Relaxed crystal structures

BaTi2PdAs4 (P63/mmc), relaxed in r2SCAN:
{"group": "P6_3/mmc", "cell": {"a": 3.922, "c": 25.501}, "sites": [["Ba", "2c", "1/3", "2/3", 0.25], ["Ti", "4f", "1/3", "2/3", 0.1002], ["Pd", "2a", 0, 0, 0], ["As", "4e", 0, 0, 0.1577], ["As", "4f", "1/3", "2/3", 0.5539]]}

BaTi2PdAs4 (Pbcm), relaxed in r2SCAN:
{"group": "Pbcm", "cell": {"a": 16.883, "b": 6.412, "c": 6.207}, "sites": [["Ti", "4c", 0.0544, 0.25, 0], ["Ti", "4c", 0.1672, 0.75, 0], ["As", "4d", 0.0554, 0.5829, 0.25], ["As", "4d", 0.1539, 0.076, 0.25], ["As", "4d", 0.2692, 0.5617, 0.25], ["Ba", "4d", 0.3448, 0.0232, 0.25], ["Pd", "4d", 0.4275, 0.5056, 0.25], ["As", "4c", 0.5005, 0.25, 0]]}

BaTi2PdAs4 (Pbcm), relaxed in r2SCAN:
{"group": "Pbcm", "cell": {"a": 17.405, "b": 6.296, "c": 6.126}, "sites": [["Ti", "4c", 0.0534, 0.25, 0], ["Ti", "4c", 0.1632, 0.75, 0], ["As", "4d", 0.0539, 0.5856, 0.25], ["As", "4d", 0.1529, 0.0793, 0.25], ["As", "4d", 0.26, 0.5381, 0.25], ["Ba", "4d", 0.338, 0.0202, 0.25], ["As", "4d", 0.4269, 0.5129, 0.25], ["Pd", "4c", 0.4976, 0.25, 0]]}

BaTi2PdAs4 (Cmcm), relaxed in r2SCAN:
{"group": "Cmcm", "cell": {"a": 3.809, "b": 14.077, "c": 12.834}, "sites": [["Ba", "4c", 0, 0.124, 0.25], ["Ti", "8f", 0, 0.3884, 0.0635], ["Pd", "4c", 0, 0.8379, 0.25], ["As", "8f", 0, 0.2463, 0.5825], ["As", "4c", 0, 0.4449, 0.25], ["As", "4a", 0, 0, 0]]}

BaTi2PdAs4 (P-1), relaxed in r2SCAN:
{"group": "P-1", "cell": {"a": 33.112, "b": 6.431, "c": 6.239, "alpha": 89.88, "beta": 87.28, "gamma": 87.22}, "sites": [["Ti", "2i", 0.027, 0.2433, 0.9932], ["Ti", "2i", 0.027, 0.2433, 0.4932], ["Ti", "2i", 0.0812, 0.7298, 0.9796], ["Ti", "2i", 0.0812, 0.7297, 0.4796], ["Ti", "2i", 0.1365, 0.216, 0.9658], ["Ti", "2i", 0.1366, 0.216, 0.4657], ["Ti", "2i", 0.1942, 0.7016, 0.9512], ["Ti", "2i", 0.1942, 0.7016, 0.4513], ["As", "2i", 0.0272, 0.5734, 0.2431], ["As", "2i", 0.0272, 0.913, 0.7431], ["As", "2i", 0.0813, 0.0604, 0.2297], ["As", "2i", 0.0813, 0.3991, 0.7295], ["As", "2i", 0.1367, 0.5488, 0.2156], ["As", "2i", 0.1367, 0.8831, 0.7158], ["As", "2i", 0.1876, 0.0287, 0.2028], ["As", "2i", 0.1875, 0.3779, 0.7031], ["As", "2i", 0.246, 0.5009, 0.1884], ["As", "2i", 0.246, 0.8765, 0.6881], ["Ba", "2i", 0.2847, 0.9523, 0.1784], ["Ba", "2i", 0.2847, 0.4059, 0.6786], ["Pd", "2i", 0.327, 0.425, 0.1681], ["Pd", "2i", 0.3271, 0.912, 0.6677], ["As", "2i", 0.3637, 0.1594, 0.9087], ["As", "2i", 0.3638, 0.1594, 0.4086], ["As", "2i", 0.3635, 0.6594, 0.9088], ["As", "2i", 0.3636, 0.6595, 0.4086], ["Pd", "2i", 0.4, 0.8993, 0.1492], ["Pd", "2i", 0.4, 0.4014, 0.6498], ["Ba", "2i", 0.4427, 0.3892, 0.139], ["Ba", "2i", 0.4427, 0.8901, 0.6388], ["As", "2i", 0.48, 0.88, 0.1297], ["As", "2i", 0.4801, 0.381, 0.6295]]}

BaTi2PdAs4 (P-1), relaxed in r2SCAN:
{"group": "P-1", "cell": {"a": 36.454, "b": 6.239, "c": 6.072, "alpha": 89.62, "beta": 90.71, "gamma": 90.53}, "sites": [["Ti", "2i", 0.0256, 0.2514, 0.0019], ["Ti", "2i", 0.0256, 0.2514, 0.5019], ["Ti", "2i", 0.0755, 0.754, 0.0056], ["Ti", "2i", 0.0754, 0.754, 0.5056], ["Ti", "2i", 0.1268, 0.2568, 0.0094], ["Ti", "2i", 0.1269, 0.2568, 0.5094], ["Ti", "2i", 0.1799, 0.7596, 0.0133], ["Ti", "2i", 0.1798, 0.7596, 0.5134], ["As", "2i", 0.0251, 0.587, 0.2518], ["As", "2i", 0.0251, 0.9157, 0.7519], ["As", "2i", 0.0758, 0.0897, 0.2557], ["As", "2i", 0.0759, 0.4184, 0.7556], ["As", "2i", 0.1268, 0.5955, 0.2593], ["As", "2i", 0.1268, 0.9181, 0.7595], ["As", "2i", 0.1759, 0.0951, 0.2625], ["As", "2i", 0.1759, 0.4237, 0.7637], ["As", "2i", 0.2251, 0.5531, 0.2675], ["As", "2i", 0.2251, 0.971, 0.766], ["Ba", "2i", 0.2662, 0.0314, 0.2696], ["Ba", "2i", 0.2662, 0.4972, 0.77], ["As", "2i", 0.3145, 0.5219, 0.2737], ["As", "2i", 0.3146, 1.0118, 0.774], ["Pd", "2i", 0.348, 0.2695, 0.0256], ["Pd", "2i", 0.3483, 0.268, 0.5257], ["Pd", "2i", 0.3492, 0.7679, 0.0259], ["Pd", "2i", 0.3487, 0.7695, 0.5255], ["As", "2i", 0.3828, 0.0217, 0.2778], ["As", "2i", 0.3828, 0.5198, 0.7776], ["Ba", "2i", 0.4302, 0.5215, 0.2804], ["Ba", "2i", 0.4302, 0.0236, 0.7803], ["As", "2i", 0.4994, 0.2914, 0.0359], ["As", "2i", 0.4992, 0.7915, 0.5356]]}

BaTi2PdAs4 (Pbcm), relaxed in r2SCAN:
{"group": "Pbcm", "cell": {"a": 7.328, "b": 6.554, "c": 29.187}, "sites": [["As", "4d", 0.6219, 0.3495, 0.25], ["As", "4d", 0.1249, 0.351, 0.25], ["Ti", "8e", 0.6271, 0.0169, 0.1957], ["Ti", "8e", 0.1286, 0.0196, 0.1963], ["As", "8e", 0.6149, 0.6872, 0.1488], ["As", "8e", 0.1178, 0.6928, 0.1513], ["Pd", "8e", 0.1437, 0.3691, 0.1067], ["Ba", "8e", 0.3167, 0.869, 0.0684], ["As", "8e", 0.1472, 0.4071, 0.0227]]}

BaTi2PdAs4 (Pmmn), relaxed in r2SCAN:
{"group": "Pmmn", "origin": 2, "cell": {"a": 3.858, "b": 28.909, "c": 6.246}, "sites": [["As", "2a", 0.25, 0.25, 0.9742], ["As", "2b", 0.25, 0.75, 0.5258], ["Ti", "4e", 0.25, 0.8042, 0.8708], ["Ti", "4e", 0.25, 0.1951, 0.6423], ["As", "4e", 0.25, 0.8523, 0.211], ["As", "4e", 0.25, 0.1507, 0.2988], ["Pd", "4e", 0.25, 0.1071, 0.9521], ["As", "4e", 0.25, 0.0226, 0.9109], ["Ba", "4e", 0.25, 0.9302, 0.579]]}

BaTi2PdAs4 (Pbcm), relaxed in r2SCAN:
{"group": "Pbcm", "cell": {"a": 18.633, "b": 6.125, "c": 6.154}, "sites": [["Ti", "4c", 0.0453, 0.25, 0], ["Ti", "4c", 0.164, 0.75, 0], ["As", "4d", 0.0544, 0.5891, 0.25], ["As", "4d", 0.1363, 0.0661, 0.25], ["As", "4d", 0.2576, 0.5593, 0.25], ["Ba", "4d", 0.3621, 0, 0.25], ["Pd", "4c", 0.2184, 0.25, 0], ["As", "4c", 0.5004, 0.25, 0]]}

BaTi2PdAs4 (P-1), relaxed in r2SCAN:
{"group": "P-1", "cell": {"a": 35.34, "b": 6.353, "c": 6.088, "alpha": 89.99, "beta": 87.72, "gamma": 87.66}, "sites": [["Ti", "2i", 0.026, 0.2442, 0.994], ["Ti", "2i", 0.026, 0.2441, 0.494], ["Ti", "2i", 0.0773, 0.7326, 0.982], ["Ti", "2i", 0.0773, 0.7326, 0.4821], ["Ti", "2i", 0.1302, 0.2206, 0.9699], ["Ti", "2i", 0.1301, 0.2207, 0.4699], ["Ti", "2i", 0.1846, 0.709, 0.9568], ["Ti", "2i", 0.1846, 0.7077, 0.4568], ["As", "2i", 0.0258, 0.577, 0.244], ["As", "2i", 0.0257, 0.9115, 0.744], ["As", "2i", 0.0777, 0.0655, 0.232], ["As", "2i", 0.0777, 0.3995, 0.7321], ["As", "2i", 0.1299, 0.5566, 0.2199], ["As", "2i", 0.1299, 0.885, 0.7198], ["As", "2i", 0.1798, 0.0395, 0.2088], ["As", "2i", 0.1797, 0.3796, 0.7087], ["As", "2i", 0.2311, 0.4926, 0.1961], ["As", "2i", 0.2312, 0.9028, 0.6964], ["Ba", "2i", 0.2724, 0.9568, 0.1872], ["Ba", "2i", 0.2724, 0.419, 0.687], ["As", "2i", 0.3213, 0.4306, 0.1952], ["As", "2i", 0.3212, 0.9196, 0.6948], ["Pd", "2i", 0.3548, 0.1952, 0.9137], ["Pd", "2i", 0.3547, 0.1411, 0.4133], ["Pd", "2i", 0.355, 0.6394, 0.9115], ["Pd", "2i", 0.3553, 0.6965, 0.4128], ["As", "2i", 0.3878, 0.9113, 0.1301], ["As", "2i", 0.3879, 0.4102, 0.6303], ["Ba", "2i", 0.4404, 0.3894, 0.1354], ["Ba", "2i", 0.4405, 0.8893, 0.6351], ["As", "2i", 0.4826, 0.8753, 0.1253], ["As", "2i", 0.4823, 0.3765, 0.6255]]}

BaTi2PdAs4 (P-1), relaxed in r2SCAN:
{"group": "P-1", "cell": {"a": 35.79, "b": 6.254, "c": 6.105, "alpha": 89.98, "beta": 87.55, "gamma": 87.52}, "sites": [["Ti", "2i", 0.0258, 0.2436, 0.9935], ["Ti", "2i", 0.0258, 0.2436, 0.4935], ["Ti", "2i", 0.0767, 0.731, 0.9808], ["Ti", "2i", 0.0766, 0.7311, 0.4808], ["Ti", "2i", 0.1292, 0.2181, 0.9676], ["Ti", "2i", 0.1292, 0.218, 0.4675], ["Ti", "2i", 0.1832, 0.7047, 0.954], ["Ti", "2i", 0.1832, 0.7047, 0.454], ["As", "2i", 0.0255, 0.5787, 0.2436], ["As", "2i", 0.0256, 0.9087, 0.7436], ["As", "2i", 0.0771, 0.0662, 0.2306], ["As", "2i", 0.0771, 0.3957, 0.7306], ["As", "2i", 0.1288, 0.5556, 0.2176], ["As", "2i", 0.1288, 0.8807, 0.7177], ["As", "2i", 0.179, 0.0413, 0.205], ["As", "2i", 0.179, 0.3702, 0.7051], ["As", "2i", 0.2273, 0.4846, 0.1931], ["As", "2i", 0.2273, 0.9029, 0.6926], ["Ba", "2i", 0.2742, 0.9452, 0.1812], ["Ba", "2i", 0.2742, 0.4188, 0.681], ["As", "2i", 0.3187, 0.428, 0.1688], ["As", "2i", 0.3187, 0.9137, 0.6714], ["Pd", "2i", 0.355, 0.1618, 0.911], ["Pd", "2i", 0.3555, 0.1618, 0.4109], ["Pd", "2i", 0.3575, 0.6609, 0.9101], ["Pd", "2i", 0.3561, 0.6616, 0.4106], ["As", "2i", 0.3925, 0.3997, 0.1523], ["As", "2i", 0.3926, 0.9053, 0.6508], ["Ba", "2i", 0.4378, 0.8907, 0.1402], ["Ba", "2i", 0.4377, 0.391, 0.6403], ["As", "2i", 0.4826, 0.3798, 0.1282], ["As", "2i", 0.4831, 0.8782, 0.6294]]}

BaTi2PdAs4 (Cmcm), relaxed in r2SCAN:
{"group": "Cmcm", "cell": {"a": 36.366, "b": 6.185, "c": 6.091}, "sites": [["Ti", "8e", 0.224, 0, 0], ["Ti", "8e", 0.6709, 0, 0], ["As", "8g", 0.2242, 0.3393, 0.25], ["As", "8g", 0.1746, 0.8388, 0.25], ["As", "8g", 0.1274, 0.2865, 0.25], ["Ba", "8g", 0.081, 0.763, 0.25], ["As", "8g", 0.0365, 0.2545, 0.25], ["Pd", "4a", 0, 0, 0], ["Pd", "4b", 0, 0.5, 0]]}

BaPdAs2 (Cmmm), relaxed in r2SCAN:
{"group": "Cmmm", "cell": {"a": 4.416, "b": 20.27, "c": 4.419}, "sites": [["Pd", "2b", 0.5, 0, 0], ["Pd", "2d", 0, 0, 0.5], ["As", "4i", 0, 0.0645, 0], ["As", "4i", 0, 0.2211, 0], ["Ba", "4j", 0, 0.6425, 0.5]]}

BaTi2PdAs4 (P-1), relaxed in r2SCAN:
{"group": "P-1", "cell": {"a": 6.404, "b": 7.22, "c": 15.012, "alpha": 90.67, "beta": 96.8, "gamma": 89.97}, "sites": [["Ba", "2i", 0.0931, 0.128, 0.3811], ["Ba", "2i", 0.3862, 0.3773, 0.6207], ["Ti", "2i", 0.0293, 0.3863, 0.1079], ["Ti", "2i", 0.0314, 0.8672, 0.1107], ["Ti", "2i", 0.4695, 0.1112, 0.8897], ["Ti", "2i", 0.4705, 0.6323, 0.8915], ["Pd", "2i", 0.0937, 0.6311, 0.2856], ["Pd", "2i", 0.4315, 0.8655, 0.7115], ["As", "2i", 0.1171, 0.6327, 0.4543], ["As", "2i", 0.1896, 0.8702, 0.8293], ["As", "2i", 0.2162, 0.3719, 0.8299], ["As", "2i", 0.2541, 0.125, 0.0333], ["As", "2i", 0.2647, 0.6261, 0.0342], ["As", "2i", 0.3125, 0.377, 0.2358], ["As", "2i", 0.3187, 0.8818, 0.2385], ["As", "2i", 0.3761, 0.8452, 0.5416]]}

BaTi2PdAs4 (Pbcm), relaxed in r2SCAN:
{"group": "Pbcm", "cell": {"a": 7.216, "b": 6.452, "c": 30.254}, "sites": [["As", "4d", 0.6213, 0.0114, 0.25], ["As", "4d", 0.1236, 0.0075, 0.25], ["Ti", "8e", 0.6304, 0.3393, 0.1977], ["Ti", "8e", 0.1297, 0.3382, 0.1991], ["As", "8e", 0.6157, 0.6709, 0.1511], ["As", "8e", 0.117, 0.6688, 0.1507], ["Pd", "8e", 0.1466, 0.3396, 0.1039], ["Ba", "8e", 0.3045, 0.8663, 0.0657], ["As", "8e", 0.1903, 0.394, 0.0252]]}

BaTi2PdAs4 (P-1), relaxed in r2SCAN+rVV10:
{"group": "P-1", "cell": {"a": 6.392, "b": 7.166, "c": 14.903, "alpha": 90.18, "beta": 96.3, "gamma": 90.08}, "sites": [["Ba", "2i", 0.0825, 0.1269, 0.3804], ["Ba", "2i", 0.3888, 0.3775, 0.6201], ["Ti", "2i", 0.0278, 0.3843, 0.1089], ["Ti", "2i", 0.0289, 0.8653, 0.1103], ["Ti", "2i", 0.4721, 0.1142, 0.89], ["Ti", "2i", 0.4722, 0.6347, 0.8909], ["Pd", "2i", 0.0872, 0.6258, 0.2873], ["Pd", "2i", 0.4385, 0.8726, 0.7102], ["As", "2i", 0.1182, 0.6268, 0.4568], ["As", "2i", 0.1929, 0.8737, 0.8281], ["As", "2i", 0.2198, 0.3748, 0.8289], ["As", "2i", 0.2535, 0.1248, 0.0334], ["As", "2i", 0.2638, 0.6251, 0.0338], ["As", "2i", 0.31, 0.3748, 0.2371], ["As", "2i", 0.3122, 0.8767, 0.2387], ["As", "2i", 0.3863, 0.8681, 0.5393]]}
